Relaxed point defects in Ge3Sn7O20 (P2/c)

Each is one defect in a periodic cell, named by the atoms that it adds and removes. Nearby atoms may have rearranged, and its site needn't be the most stable one. Unless it was free, the lattice is the bulk crystal's, which may come from another functional.

One interstitial Sn atom (Ge24O160Sn57, charge +2), loosely relaxed in r2SCAN:
241
Lattice="0 11.2015 0 -0.0405 5.6007 -10.1642 -23.1651 0 -0.0922" pbc="T T T"
O -19.617 10.643 -9.962
O -19.842 13.431 -9.983
O -19.59 16.232 -10.037
O -19.865 7.808 -9.892
O -15.289 7.815 -9.921
O -15.27 13.411 -9.92
O -10.511 7.816 -9.813
O -5.989 7.844 -9.788
O -10.335 10.633 -9.825
O -1.016 10.673 -9.773
O -10.515 13.42 -9.807
O -6.005 13.434 -9.763
O -10.312 16.232 -9.824
O -1.063 16.236 -9.828
O -15.12 10.495 -9.743
O -15.096 16.091 -9.749
O -1.189 7.72 -9.567
O -1.221 13.358 -9.64
O -5.795 16.06 -9.57
O -5.804 10.49 -9.544
Sn -18.397 6.549 -9.203
Ge -23.188 6.388 -9.103
Sn -18.488 12.19 -9.107
Sn -20.929 15.003 -9.13
Ge -16.262 9.231 -9.016
Sn -20.91 9.412 -9.022
Ge -23.182 12.135 -9.034
Ge -16.224 14.813 -9.026
Sn -14.036 6.55 -8.925
Sn -9.198 6.559 -8.946
Sn -11.62 9.356 -8.933
Sn -14.028 12.147 -8.919
Sn -9.217 12.15 -8.935
Ge -7.001 14.816 -8.861
Sn -11.62 14.971 -8.935
Sn -4.815 6.53 -8.821
Ge -6.984 9.232 -8.85
Sn -2.315 9.447 -8.816
Sn -4.74 12.192 -8.778
Sn -2.338 14.997 -8.799
O -17.352 4.89 -8.322
O -17.417 10.504 -8.3
O -22.03 13.381 -8.266
O -8.092 4.911 -8.121
O -22.269 5.044 -8.087
O -22.024 7.676 -8.116
O -17.267 7.832 -8.106
O -12.725 7.811 -8.054
O -8.124 10.494 -8.124
O -22.186 10.739 -8.07
O -17.248 13.443 -8.086
O -12.72 13.415 -8.058
O -12.911 5.036 -8.03
O -3.501 7.902 -8.032
O -12.913 10.625 -8.037
O -7.936 7.81 -7.946
O -3.593 10.692 -7.866
O -7.977 13.427 -7.941
O -3.446 13.5 -7.886
O -3.561 5.151 -7.769
O -19.542 5.963 -7.635
O -19.789 14.563 -7.476
O -19.784 8.956 -7.362
O -15.271 8.952 -7.391
O -19.608 11.754 -7.449
O -15.252 14.546 -7.382
O -10.306 6.14 -7.294
O -10.499 8.948 -7.272
O -10.317 11.735 -7.281
O -1.033 11.938 -7.286
O -10.501 14.562 -7.273
O -15.115 6.281 -7.196
O -1.08 6.313 -7.176
O -5.981 8.963 -7.22
O -15.106 11.869 -7.199
O -5.996 14.54 -7.241
O -1.173 9.32 -7.066
O -1.256 14.753 -7.063
O -5.727 6.334 -6.986
O -5.815 11.913 -7.05
Sn -18.398 4.553 -6.6
Sn -20.872 13.078 -6.572
Sn -20.393 7.222 -6.471
Ge -16.244 7.563 -6.482
Sn -18.435 10.276 -6.543
Ge -16.218 13.148 -6.472
Sn -14.024 4.622 -6.378
Sn -9.189 4.621 -6.407
Sn -11.606 7.399 -6.393
Sn -14.02 10.211 -6.384
Sn -9.193 10.21 -6.401
Sn -11.606 13.013 -6.393
Ge -0.024 4.667 -6.344
Sn -2.825 7.21 -6.328
Ge -6.969 7.563 -6.303
Sn -0.027 7.875 -6.344
Ge -0.024 10.713 -6.348
Ge -6.994 13.146 -6.313
Sn -4.817 4.551 -6.184
Sn -4.777 10.273 -6.24
Sn -2.338 13.077 -6.212
O -17.484 6.332 -5.8
O -21.955 3.551 -5.724
O -22.039 9.32 -5.721
O -17.399 11.914 -5.736
O -22.135 6.312 -5.605
O -8.098 6.279 -5.59
O -17.231 8.964 -5.566
O -8.108 11.866 -5.587
O -17.214 3.341 -5.546
O -12.71 3.361 -5.516
O -12.907 6.141 -5.492
O -12.714 8.948 -5.516
O -12.897 11.736 -5.506
O -22.184 11.942 -5.503
O -7.958 3.344 -5.404
O -3.424 8.948 -5.429
O -7.94 8.953 -5.395
O -3.423 3.361 -5.31
O -3.604 11.753 -5.339
O -3.672 5.962 -5.149
O -19.647 5.144 -5.009
O -19.618 10.69 -4.916
O -19.767 13.496 -4.896
O -10.299 5.034 -4.754
O -15.278 7.809 -4.839
O -19.715 7.9 -4.76
O -15.237 13.426 -4.842
O -15.117 4.91 -4.662
O -0.943 5.041 -4.695
O -1.184 7.675 -4.661
O -10.489 7.81 -4.731
O -5.948 7.831 -4.676
O -15.087 10.494 -4.66
O -10.298 10.623 -4.746
O -1.026 10.735 -4.715
O -10.494 13.413 -4.727
O -5.967 13.44 -4.698
O -5.858 4.89 -4.46
O -5.793 10.502 -4.482
O -1.184 13.379 -4.517
Sn -20.875 3.794 -3.986
Sn -18.4 6.53 -3.969
Sn -20.897 9.444 -3.972
Sn -18.471 12.19 -4.006
Ge -16.211 3.615 -3.924
Sn -11.593 3.769 -3.853
Sn -9.177 6.55 -3.861
Ge -16.228 9.231 -3.936
Sn -11.594 9.356 -3.855
Sn -9.186 12.146 -3.867
Sn -13.995 12.15 -3.851
Ge -6.988 3.612 -3.759
Sn -14.014 6.559 -3.839
Ge -6.952 9.23 -3.769
Sn -2.302 9.406 -3.765
Ge -0.03 12.132 -3.754
Sn -2.284 3.801 -3.656
Ge -0.021 6.389 -3.682
Sn -4.722 12.189 -3.68
Sn -4.815 6.549 -3.58
O -17.414 4.859 -3.214
O -22.02 7.72 -3.215
O -17.406 10.489 -3.239
O -21.992 2.153 -3.144
O -17.211 2.234 -3.02
O -12.7 2.219 -2.977
O -8.115 4.889 -3.034
O -22.149 5.034 -2.955
O -12.898 5.031 -2.96
O -17.226 7.845 -2.997
O -12.703 7.817 -2.971
O -8.09 10.495 -3.04
O -12.876 10.634 -2.959
O -22.194 10.671 -3.013
O -7.945 2.21 -2.864
O -7.927 7.815 -2.862
O -3.35 7.808 -2.889
O -3.371 2.229 -2.801
O -3.592 10.642 -2.823
O -3.622 5.031 -2.746
O -19.596 6.128 -2.368
O -19.593 11.755 -2.362
O -19.779 3.363 -2.326
O -15.24 3.367 -2.295
O -19.81 8.961 -2.338
O -15.241 8.96 -2.305
O -10.486 3.361 -2.186
O -10.3 6.141 -2.211
O -5.937 8.923 -2.151
O -10.475 8.956 -2.191
O -10.291 11.746 -2.209
O -5.96 3.335 -2.144
O -1.029 6.141 -2.148
O -15.095 6.279 -2.12
O -1.185 9.084 -2.059
O -0.998 11.784 -2.146
O -15.065 11.888 -2.129
O -1.157 3.488 -1.952
O -5.828 6.266 -1.879
O -5.783 11.89 -1.95
Sn -20.902 7.418 -1.482
Sn -18.438 10.194 -1.511
Sn -20.883 1.836 -1.439
Ge -16.195 1.959 -1.408
Sn -18.451 4.624 -1.447
Ge -16.213 7.557 -1.385
Sn -11.589 1.811 -1.313
Sn -13.995 4.63 -1.296
Sn -9.182 4.624 -1.311
Ge -23.156 4.725 -1.304
Sn -11.583 7.411 -1.308
Sn -13.992 10.226 -1.31
Sn -9.178 10.23 -1.324
Ge -0.016 10.326 -1.319
Ge -6.959 1.955 -1.238
Sn -2.287 7.437 -1.182
Ge -6.979 7.56 -1.212
Sn -4.72 10.223 -1.177
Sn -2.267 1.816 -1.138
Sn -4.735 4.593 -1.109
O -17.347 0.665 -0.741
O -17.389 6.29 -0.673
O -22.015 9.089 -0.668
O -21.987 3.482 -0.562
O -22.142 0.539 -0.474
O -8.078 0.677 -0.503
O -17.234 3.324 -0.471
O -22.173 6.184 -0.476
O -8.11 6.286 -0.493
O -17.21 8.938 -0.478
O -12.876 0.542 -0.412
O -12.696 3.355 -0.432
O -12.883 6.146 -0.414
O -12.685 8.962 -0.438
O -3.576 0.525 -0.255
O -7.929 3.361 -0.318
O -3.359 3.361 -0.286
O -3.579 6.156 -0.259
O -7.93 8.969 -0.326
O -3.394 8.963 -0.295

One interstitial Sn atom (Ge24O160Sn57, charge +3, atomic moments summing to 0.9 μB), loosely relaxed in r2SCAN:
241
Lattice="0 11.2015 0 -0.0405 5.6007 -10.1642 -23.1651 0 -0.0922" pbc="T T T"
O -19.623 10.644 -9.964
O -19.85 13.429 -9.982
O -19.598 16.233 -10.039
O -19.873 7.806 -9.89
O -15.297 7.812 -9.919
O -15.278 13.41 -9.919
O -10.509 7.817 -9.814
O -5.979 7.847 -9.789
O -10.332 10.633 -9.825
O -1.014 10.672 -9.772
O -10.513 13.421 -9.808
O -5.996 13.436 -9.765
O -10.308 16.232 -9.823
O -1.062 16.237 -9.824
O -15.126 10.495 -9.743
O -15.102 16.091 -9.75
O -1.183 7.72 -9.566
O -1.218 13.357 -9.641
O -5.787 16.059 -9.569
O -5.795 10.489 -9.542
Sn -18.397 6.548 -9.204
Ge -23.188 6.39 -9.103
Sn -18.487 12.189 -9.107
Sn -20.93 15.002 -9.131
Ge -16.263 9.23 -9.016
Sn -20.909 9.413 -9.024
Ge -23.182 12.135 -9.033
Ge -16.226 14.813 -9.025
Sn -14.036 6.551 -8.924
Sn -9.197 6.56 -8.946
Sn -11.62 9.357 -8.933
Sn -14.028 12.147 -8.919
Sn -9.217 12.151 -8.935
Ge -7 14.816 -8.861
Sn -11.62 14.972 -8.934
Sn -4.816 6.529 -8.822
Ge -6.983 9.233 -8.849
Sn -2.313 9.451 -8.815
Sn -4.741 12.191 -8.779
Sn -2.338 14.997 -8.799
O -17.362 4.89 -8.325
O -17.427 10.501 -8.301
O -22.033 13.38 -8.264
O -8.085 4.912 -8.119
O -22.276 5.046 -8.085
O -22.028 7.672 -8.112
O -17.278 7.834 -8.104
O -12.727 7.813 -8.052
O -8.118 10.495 -8.122
O -22.187 10.735 -8.07
O -17.258 13.445 -8.083
O -12.723 13.416 -8.057
O -12.914 5.036 -8.03
O -3.486 7.898 -8.032
O -12.915 10.625 -8.038
O -7.926 7.808 -7.946
O -3.586 10.692 -7.864
O -7.97 13.426 -7.943
O -3.438 13.497 -7.887
O -3.555 5.152 -7.766
O -19.555 5.958 -7.642
O -19.616 11.751 -7.451
O -19.799 14.566 -7.476
O -19.798 8.951 -7.357
O -15.28 8.954 -7.39
O -15.26 14.548 -7.38
O -10.303 6.141 -7.293
O -10.496 8.947 -7.273
O -10.314 11.736 -7.281
O -1.03 11.939 -7.284
O -10.499 14.562 -7.273
O -15.123 6.28 -7.197
O -1.086 6.32 -7.171
O -5.969 8.96 -7.222
O -15.113 11.868 -7.2
O -5.987 14.538 -7.243
O -1.17 9.319 -7.066
O -1.253 14.758 -7.063
O -5.711 6.338 -6.98
O -5.805 11.914 -7.049
Sn -18.397 4.55 -6.602
Sn -20.872 13.076 -6.572
Sn -20.385 7.214 -6.468
Ge -16.247 7.563 -6.483
Sn -18.436 10.275 -6.543
Ge -16.22 13.147 -6.471
Sn -14.025 4.622 -6.377
Sn -9.188 4.621 -6.407
Ge -23.188 4.668 -6.437
Sn -11.606 7.399 -6.393
Sn -14.021 10.21 -6.384
Sn -9.193 10.209 -6.401
Sn -11.606 13.013 -6.393
Sn -2.836 7.203 -6.327
Ge -6.966 7.564 -6.302
Sn -0.026 7.876 -6.345
Ge -0.024 10.713 -6.347
Ge -6.993 13.146 -6.313
Sn -4.818 4.548 -6.182
Sn -4.776 10.273 -6.24
Sn -2.338 13.075 -6.212
O -17.5 6.336 -5.805
O -21.957 3.555 -5.723
O -22.041 9.317 -5.721
O -17.408 11.914 -5.737
O -22.129 6.319 -5.614
O -8.09 6.279 -5.59
O -17.242 8.961 -5.565
O -8.101 11.867 -5.586
O -17.223 3.339 -5.544
O -12.712 3.36 -5.515
O -12.911 6.142 -5.493
O -12.716 8.947 -5.515
O -12.901 11.737 -5.507
O -22.184 11.939 -5.503
O -7.95 3.347 -5.406
O -3.411 8.944 -5.433
O -7.931 8.955 -5.397
O -3.413 3.364 -5.311
O -3.597 11.75 -5.336
O -3.66 5.955 -5.142
O -19.653 5.146 -5.013
O -19.625 10.69 -4.919
O -19.775 13.495 -4.896
O -10.296 5.035 -4.754
O -15.288 7.807 -4.838
O -19.731 7.897 -4.758
O -15.245 13.424 -4.841
O -15.124 4.911 -4.663
O -0.935 5.044 -4.699
O -1.185 7.67 -4.669
O -10.487 7.812 -4.732
O -5.937 7.833 -4.678
O -15.093 10.495 -4.661
O -10.295 10.624 -4.746
O -1.024 10.731 -4.715
O -10.492 13.415 -4.728
O -5.956 13.444 -4.7
O -5.849 4.891 -4.458
O -5.783 10.501 -4.482
O -1.181 13.378 -4.519
Sn -20.874 3.795 -3.987
Sn -18.398 6.53 -3.966
Sn -20.899 9.448 -3.972
Sn -18.47 12.189 -4.005
Ge -16.212 3.614 -3.924
Sn -11.594 3.77 -3.853
Sn -9.176 6.551 -3.862
Ge -16.23 9.232 -3.936
Sn -11.594 9.357 -3.855
Sn -9.185 12.147 -3.867
Sn -13.996 12.151 -3.851
Ge -6.986 3.612 -3.759
Sn -14.015 6.56 -3.839
Ge -6.95 9.231 -3.769
Sn -2.303 9.408 -3.764
Ge -0.029 12.133 -3.753
Sn -2.283 3.801 -3.655
Ge -0.022 6.39 -3.682
Sn -4.723 12.189 -3.678
Sn -4.815 6.549 -3.58
O -17.422 4.858 -3.216
O -22.028 7.72 -3.217
O -17.415 10.488 -3.24
O -21.995 2.153 -3.143
O -17.219 2.236 -3.018
O -12.702 2.221 -2.976
O -8.108 4.889 -3.033
O -22.15 5.035 -2.96
O -12.902 5.032 -2.96
O -17.236 7.848 -2.996
O -12.705 7.818 -2.971
O -8.084 10.495 -3.04
O -12.878 10.634 -2.959
O -22.197 10.67 -3.012
O -7.937 2.209 -2.865
O -7.919 7.814 -2.864
O -3.342 7.807 -2.892
O -3.363 2.228 -2.801
O -3.585 10.644 -2.821
O -3.613 5.033 -2.743
O -19.602 6.126 -2.371
O -19.601 11.753 -2.365
O -19.785 3.365 -2.325
O -15.248 3.369 -2.294
O -19.82 8.962 -2.339
O -15.249 8.962 -2.304
O -10.484 3.36 -2.187
O -10.296 6.142 -2.211
O -1.028 6.143 -2.151
O -5.928 8.92 -2.153
O -10.474 8.956 -2.192
O -10.288 11.747 -2.208
O -5.951 3.333 -2.146
O -15.101 6.279 -2.121
O -1.182 9.085 -2.062
O -0.996 11.785 -2.145
O -15.071 11.887 -2.13
O -1.153 3.49 -1.955
O -5.82 6.266 -1.877
O -5.776 11.89 -1.948
Sn -20.903 7.416 -1.483
Sn -18.439 10.193 -1.51
Sn -20.882 1.835 -1.44
Ge -16.197 1.958 -1.408
Sn -18.45 4.623 -1.446
Ge -16.214 7.557 -1.385
Sn -11.589 1.811 -1.313
Sn -13.996 4.629 -1.295
Sn -9.181 4.624 -1.312
Ge -23.154 4.727 -1.305
Sn -11.583 7.411 -1.309
Sn -13.992 10.225 -1.31
Sn -9.177 10.23 -1.325
Ge -0.018 10.327 -1.317
Ge -6.958 1.955 -1.237
Sn -2.288 7.436 -1.181
Ge -6.977 7.56 -1.212
Sn -4.721 10.223 -1.176
Sn -2.267 1.814 -1.137
Sn -4.734 4.592 -1.109
O -17.356 0.664 -0.745
O -17.397 6.29 -0.674
O -22.019 9.09 -0.667
O -21.989 3.484 -0.56
O -22.144 0.541 -0.471
O -8.072 0.677 -0.501
O -17.242 3.321 -0.469
O -22.175 6.184 -0.477
O -8.104 6.286 -0.492
O -17.219 8.936 -0.476
O -12.879 0.543 -0.412
O -12.698 3.355 -0.431
O -12.887 6.148 -0.414
O -12.687 8.962 -0.437
O -3.57 0.525 -0.251
O -7.921 3.363 -0.319
O -3.349 3.362 -0.285
O -3.573 6.154 -0.258
O -7.923 8.971 -0.328
O -3.386 8.966 -0.296

O in place of one Ge atom (Ge23O161Sn56, charge +2, atomic moments summing to 1.7 μB), loosely relaxed in r2SCAN:
240
Lattice="0 11.2015 0 -0.0405 5.6007 -10.1642 -23.1651 0 -0.0922" pbc="T T T"
O -19.597 10.692 -10.048
O -19.853 13.442 -9.983
O -19.703 16.258 -10.024
O -19.935 7.836 -9.929
O -15.32 7.833 -9.933
O -15.303 13.45 -9.933
O -10.51 7.835 -9.815
O -5.93 7.846 -9.766
O -15.144 10.51 -9.751
O -10.305 10.648 -9.83
O -1.02 10.631 -9.791
O -10.51 13.433 -9.815
O -5.959 13.459 -9.769
O -0.963 16.143 -9.833
O -10.307 16.251 -9.829
O -15.147 16.124 -9.749
O -0.943 7.875 -9.566
O -5.77 10.493 -9.56
O -1.194 13.277 -9.617
O -5.746 16.106 -9.557
Sn -20.912 9.517 -9.167
Sn -18.537 6.58 -9.118
Sn -18.493 12.203 -9.119
Sn -20.999 14.957 -9.1
Ge -16.285 9.239 -9.03
Ge -16.282 14.854 -9.027
Sn -14.05 6.581 -8.932
Sn -9.187 6.58 -8.948
O -0.035 7.102 -8.893
Sn -11.619 9.389 -8.94
Ge -0.035 12.035 -8.893
Sn -14.05 12.178 -8.936
Sn -9.187 12.178 -8.944
Ge -6.955 14.852 -8.853
Sn -11.619 14.988 -8.94
Sn -4.698 6.578 -8.761
Ge -6.952 9.237 -8.849
Sn -4.742 12.202 -8.76
Sn -2.237 14.955 -8.779
Sn -2.323 9.516 -8.712
O -17.488 4.906 -8.321
O -22.292 7.875 -8.313
O -17.465 10.495 -8.317
O -22.043 13.278 -8.261
O -8.089 4.921 -8.13
O -12.729 7.835 -8.063
O -17.309 7.85 -8.111
O -8.092 10.509 -8.127
O -22.214 10.631 -8.087
O -12.729 13.434 -8.064
O -17.28 13.462 -8.109
O -22.269 4.945 -8.043
O -12.927 5.051 -8.049
O -12.929 10.65 -8.048
O -3.53 5.056 -7.853
O -7.92 7.832 -7.945
O -3.301 7.834 -7.949
O -7.936 13.45 -7.945
O -3.384 13.442 -7.894
O -3.636 10.692 -7.829
O -19.72 6.136 -7.493
O -19.927 8.938 -7.481
O -19.65 11.728 -7.489
O -19.852 14.553 -7.452
O -15.303 8.967 -7.401
O -15.299 14.581 -7.397
O -10.298 6.163 -7.295
O -10.497 8.977 -7.277
O -1.051 11.723 -7.259
O -10.301 11.76 -7.294
O -10.499 14.579 -7.275
O -15.138 6.295 -7.217
O -5.929 8.951 -7.226
O -15.131 11.899 -7.217
O -5.943 14.57 -7.227
O -1.259 5.961 -7.131
O -1.19 9.075 -7.059
O -5.752 6.306 -7.033
O -5.808 11.915 -7.033
O -1.19 14.624 -7.047
Sn -18.517 4.612 -6.579
Sn -18.518 10.211 -6.592
Sn -20.935 13.005 -6.556
Sn -20.935 7.403 -6.518
Ge -16.275 7.563 -6.495
Ge -16.267 13.166 -6.489
Sn -14.035 4.635 -6.396
Sn -9.177 4.636 -6.411
Sn -11.607 7.424 -6.399
Sn -14.042 10.232 -6.397
Sn -9.178 10.235 -6.406
Sn -11.61 13.022 -6.398
Ge -0.038 4.674 -6.332
Ge -6.94 7.561 -6.31
Ge -0.029 10.355 -6.34
Ge -6.962 13.179 -6.309
Sn -4.708 4.623 -6.211
Sn -2.332 7.45 -6.198
Sn -4.775 10.26 -6.196
Sn -2.292 12.995 -6.224
O -17.462 6.298 -5.802
O -22.036 9.06 -5.753
O -17.438 11.891 -5.794
O -22.023 3.46 -5.701
O -17.267 3.358 -5.577
O -22.279 6.184 -5.629
O -8.084 6.294 -5.591
O -17.278 8.954 -5.583
O -22.2 11.748 -5.552
O -8.096 11.901 -5.587
O -12.715 3.377 -5.526
O -12.919 6.163 -5.51
O -12.718 8.977 -5.526
O -12.921 11.759 -5.508
O -7.926 3.374 -5.401
O -7.915 8.972 -5.409
O -3.402 8.992 -5.36
O -3.365 3.361 -5.347
O -3.606 6.157 -5.313
O -3.612 11.759 -5.32
O -19.645 5.063 -4.936
O -19.816 7.839 -4.909
O -15.295 7.827 -4.859
O -19.628 10.634 -4.937
O -19.818 13.433 -4.905
O -15.282 13.429 -4.857
O -10.288 5.045 -4.754
O -10.289 10.646 -4.75
O -15.111 4.906 -4.673
O -0.982 4.986 -4.668
O -10.488 7.83 -4.733
O -5.941 7.842 -4.677
O -15.117 10.506 -4.673
O -1.021 10.632 -4.705
O -10.493 13.43 -4.73
O -5.943 13.446 -4.68
O -5.774 4.896 -4.482
O -1.199 7.696 -4.519
O -5.791 10.511 -4.458
O -1.191 13.274 -4.5
Sn -18.467 12.159 -4.056
Ge -16.245 3.629 -3.954
Sn -20.915 3.772 -4.015
Sn -18.469 6.574 -4.05
Ge -16.257 9.236 -3.95
Sn -20.93 9.365 -4.029
Sn -11.598 3.784 -3.858
Sn -14.027 6.572 -3.854
Sn -9.17 6.566 -3.867
Sn -11.599 9.385 -3.858
Ge -23.161 12.031 -3.905
Sn -9.17 12.172 -3.862
Ge -6.939 3.634 -3.765
Ge -0.033 6.431 -3.81
Ge -6.95 9.229 -3.762
Sn -14.028 12.167 -3.849
Sn -2.265 3.764 -3.686
Sn -4.727 6.557 -3.66
Sn -2.279 9.371 -3.7
Sn -4.725 12.173 -3.665
O -17.403 4.911 -3.256
O -21.999 2.096 -3.195
O -22.005 7.674 -3.213
O -17.419 10.498 -3.231
O -17.257 2.244 -3.037
O -12.71 2.23 -2.982
O -8.078 4.903 -3.041
O -22.171 5.031 -3.008
O -12.905 5.047 -2.963
O -17.255 7.848 -3.033
O -12.706 7.829 -2.984
O -8.084 10.506 -3.041
O -22.212 10.587 -3.046
O -12.906 10.648 -2.96
O -7.904 2.227 -2.855
O -7.916 7.828 -2.857
O -3.381 2.237 -2.804
O -3.565 5.033 -2.775
O -3.379 7.831 -2.808
O -3.547 10.663 -2.778
O -19.791 3.392 -2.357
O -19.585 6.158 -2.397
O -19.828 8.963 -2.369
O -19.591 11.758 -2.405
O -15.278 3.371 -2.308
O -15.268 8.974 -2.315
O -10.478 3.376 -2.192
O -0.997 6.147 -2.164
O -10.278 6.157 -2.209
O -10.481 8.977 -2.192
O -10.28 11.762 -2.207
O -5.916 3.35 -2.134
O -15.102 6.301 -2.129
O -5.926 8.955 -2.141
O -0.916 11.783 -2.086
O -15.114 11.896 -2.126
O -1.158 3.46 -1.963
O -1.171 9.06 -2.015
O -5.759 6.289 -1.923
O -5.735 11.897 -1.915
Sn -20.863 1.851 -1.518
Sn -18.421 4.661 -1.52
Sn -20.903 7.395 -1.49
Sn -18.488 10.227 -1.504
Ge -16.256 1.962 -1.406
Ge -23.165 4.754 -1.375
Ge -16.235 7.58 -1.407
Ge -23.157 10.274 -1.383
Sn -11.59 1.824 -1.316
Sn -14.019 4.635 -1.309
Sn -9.155 4.631 -1.318
Sn -11.587 7.422 -1.317
Sn -14.019 10.237 -1.304
Sn -9.161 10.235 -1.32
Sn -2.259 1.802 -1.196
Ge -6.921 1.96 -1.22
Sn -2.26 7.404 -1.159
Ge -6.929 7.564 -1.227
Sn -4.679 4.607 -1.123
Sn -4.679 10.21 -1.136
O -17.445 0.707 -0.684
O -22.003 3.474 -0.656
O -17.39 6.315 -0.684
O -22.003 9.023 -0.669
O -21.937 0.362 -0.588
O -8.061 0.692 -0.5
O -17.264 3.354 -0.491
O -22.146 6.123 -0.457
O -8.067 6.297 -0.5
O -17.252 8.972 -0.49
O -12.901 0.563 -0.422
O -12.699 3.376 -0.44
O -12.898 6.16 -0.423
O -12.696 8.978 -0.442
O -7.891 3.366 -0.316
O -7.894 8.98 -0.321
O -3.341 8.951 -0.265
O -3.477 0.535 -0.224
O -3.266 3.337 -0.235
O -3.548 6.127 -0.228
